Relaxed crystal structures

TiP2O7 (Pa-3), relaxed in r2SCAN:
{"group": "Pa-3", "cell": {"a": 8.142}, "sites": [["Ti", "4a", 0, 0, 0], ["P", "8c", 0.3883, 0.3883, 0.3883], ["O", "4b", 0.5, 0.5, 0.5], ["O", "24d", 0.0583, 0.7129, 0.4147]]}

Pb2ScNbO6 (Pa-3), relaxed in r2SCAN:
{"group": "Pa-3", "cell": {"a": 8.171}, "sites": [["Nb", "4a", 0, 0, 0], ["Pb", "8c", 0.2732, 0.2732, 0.2732], ["Sc", "4b", 0.5, 0.5, 0.5], ["O", "24d", 0.2433, 0.4943, 0.4881]]}

Pb2MgWO6 (Pa-3), relaxed in r2SCAN:
{"group": "Pa-3", "cell": {"a": 7.998}, "sites": [["W", "4a", 0, 0, 0], ["Pb", "8c", 0.2668, 0.2668, 0.2668], ["Mg", "4b", 0.5, 0.5, 0.5], ["O", "24d", 0.2402, 0.4957, 0.4923]]}

BaMg(TeO3)2 (Pa-3), relaxed in r2SCAN:
{"group": "Pa-3", "cell": {"a": 8.91}, "sites": [["Mg", "4a", 0, 0, 0], ["Te", "8c", 0.2875, 0.2875, 0.2875], ["Ba", "4b", 0.5, 0.5, 0.5], ["O", "24d", 0.0921, 0.5601, 0.7087]]}

Mg(IO3)2 (Pa-3), relaxed in r2SCAN:
{"group": "Pa-3", "cell": {"a": 8.502}, "sites": [["Mg", "4a", 0, 0, 0], ["I", "8c", 0.2556, 0.2556, 0.2556], ["O", "24d", 0.1605, 0.568, 0.6722]]}

Pb2ScSbO6 (Pa-3), relaxed in r2SCAN:
{"group": "Pa-3", "cell": {"a": 8.138}, "sites": [["Sb", "4a", 0, 0, 0], ["Pb", "8c", 0.27, 0.27, 0.27], ["Sc", "4b", 0.5, 0.5, 0.5], ["O", "24d", 0.2431, 0.4945, 0.4885]]}

NaPb2IO6 (Pa-3), relaxed in r2SCAN:
{"group": "Pa-3", "cell": {"a": 8.332}, "sites": [["I", "4a", 0, 0, 0], ["Pb", "8c", 0.2746, 0.2746, 0.2746], ["Na", "4b", 0.5, 0.5, 0.5], ["O", "24d", 0.2233, 0.4755, 0.4745]]}

NaPb2IO6 (Fm-3m), relaxed in r2SCAN:
{"group": "Fm-3m", "cell": {"a": 8.165}, "sites": [["I", "4a", 0, 0, 0], ["Pb", "8c", 0.25, 0.25, 0.25], ["Na", "4b", 0.5, 0.5, 0.5], ["O", "24e", 0.2293, 0, 0]]}

NaPb2ReO6 (Pa-3), relaxed in r2SCAN:
{"group": "Pa-3", "cell": {"a": 8.359}, "sites": [["Re", "4a", 0, 0, 0], ["Pb", "8c", 0.2816, 0.2816, 0.2816], ["Na", "4b", 0.5, 0.5, 0.5], ["O", "24d", 0.2215, 0.4736, 0.473]]}

CaPb2WO6 (Pa-3), relaxed in r2SCAN:
{"group": "Pa-3", "cell": {"a": 8.415}, "sites": [["W", "4a", 0, 0, 0], ["Pb", "8c", 0.2809, 0.2809, 0.2809], ["Ca", "4b", 0.5, 0.5, 0.5], ["O", "24d", 0.2261, 0.4761, 0.4738]]}

AgPb2IO6 (Pa-3), relaxed in r2SCAN+U:
{"group": "Pa-3", "cell": {"a": 8.457}, "sites": [["I", "4a", 0, 0, 0], ["Pb", "8c", 0.2687, 0.2687, 0.2687], ["Ag", "4b", 0.5, 0.5, 0.5], ["O", "24d", 0.2177, 0.4611, 0.4638]]}

NaBi2SbO6 (Pa-3), relaxed in r2SCAN+U:
{"group": "Pa-3", "cell": {"a": 8.496}, "sites": [["Sb", "4a", 0, 0, 0], ["Bi", "8c", 0.2925, 0.2925, 0.2925], ["Na", "4b", 0.5, 0.5, 0.5], ["O", "24d", 0.2276, 0.4629, 0.4621]]}

NaBi2TaO6 (Pa-3), relaxed in r2SCAN:
{"group": "Pa-3", "cell": {"a": 8.58}, "sites": [["Ta", "4a", 0, 0, 0], ["Bi", "8c", 0.2955, 0.2955, 0.2955], ["Na", "4b", 0.5, 0.5, 0.5], ["O", "24d", 0.2254, 0.4611, 0.4612]]}

NaBi2NbO6 (Pa-3), relaxed in r2SCAN+U:
{"group": "Pa-3", "cell": {"a": 8.58}, "sites": [["Nb", "4a", 0, 0, 0], ["Bi", "8c", 0.2957, 0.2957, 0.2957], ["Na", "4b", 0.5, 0.5, 0.5], ["O", "24d", 0.2258, 0.4617, 0.4612]]}

NaNbSb2O6 (Pa-3), relaxed in r2SCAN+U:
{"group": "Pa-3", "cell": {"a": 8.58}, "sites": [["Nb", "4a", 0, 0, 0], ["Sb", "8c", 0.2983, 0.2983, 0.2983], ["Na", "4b", 0.5, 0.5, 0.5], ["O", "24d", 0.2219, 0.449, 0.4539]]}

KTaSb2O6 (Pa-3), relaxed in r2SCAN+U:
{"group": "Pa-3", "cell": {"a": 8.788}, "sites": [["Ta", "4a", 0, 0, 0], ["Sb", "8c", 0.2833, 0.2833, 0.2833], ["K", "4b", 0.5, 0.5, 0.5], ["O", "24d", 0.2034, 0.4203, 0.4404]]}

KTaSb2O6 (Pa-3), relaxed in r2SCAN:
{"group": "Pa-3", "cell": {"a": 8.788}, "sites": [["Ta", "4a", 0, 0, 0], ["Sb", "8c", 0.2833, 0.2833, 0.2833], ["K", "4b", 0.5, 0.5, 0.5], ["O", "24d", 0.2034, 0.4203, 0.4404]]}

KTaSb2O6 (Pc), relaxed in r2SCAN:
{"group": "Pc", "cell": {"a": 4.057, "b": 9.24, "c": 9.267, "beta": 87.99}, "sites": [["Ta", "2a", 0.5, 0.7415, 0], ["K", "2a", 0.7785, 0.595, 0.321], ["Sb", "2a", 0.213, 0.3607, 0.1354], ["Sb", "2a", 0.2061, 0.0918, 0.8628], ["O", "2a", 0.9576, 0.7337, 0.0033], ["O", "2a", 0.4377, 0.2287, -0.004], ["O", "2a", 0.4799, 0.3441, 0.3021], ["O", "2a", 0.4584, 0.5343, 0.0731], ["O", "2a", 0.4505, 0.18, 0.6986], ["O", "2a", 0.4852, 0.9316, 0.9078]]}

KTaSb2O6 (Pmm2), relaxed in r2SCAN:
{"group": "Pmm2", "cell": {"a": 7.37, "b": 11.063, "c": 4.051}, "sites": [["K", "1a", 0, 0, 0], ["K", "1d", 0.5, 0.5, 0.0737], ["Ta", "1b", 0, 0.5, 0.9057], ["Ta", "1c", 0.5, 0, 0.907], ["Sb", "4i", 0.2475, 0.2484, 0.5321], ["O", "1b", 0, 0.5, 0.3633], ["O", "1c", 0.5, 0, 0.3636], ["O", "2g", 0, 0.1833, 0.479], ["O", "4i", 0.1925, 0.3749, 0.8609], ["O", "4i", 0.3077, 0.1255, 0.8615]]}
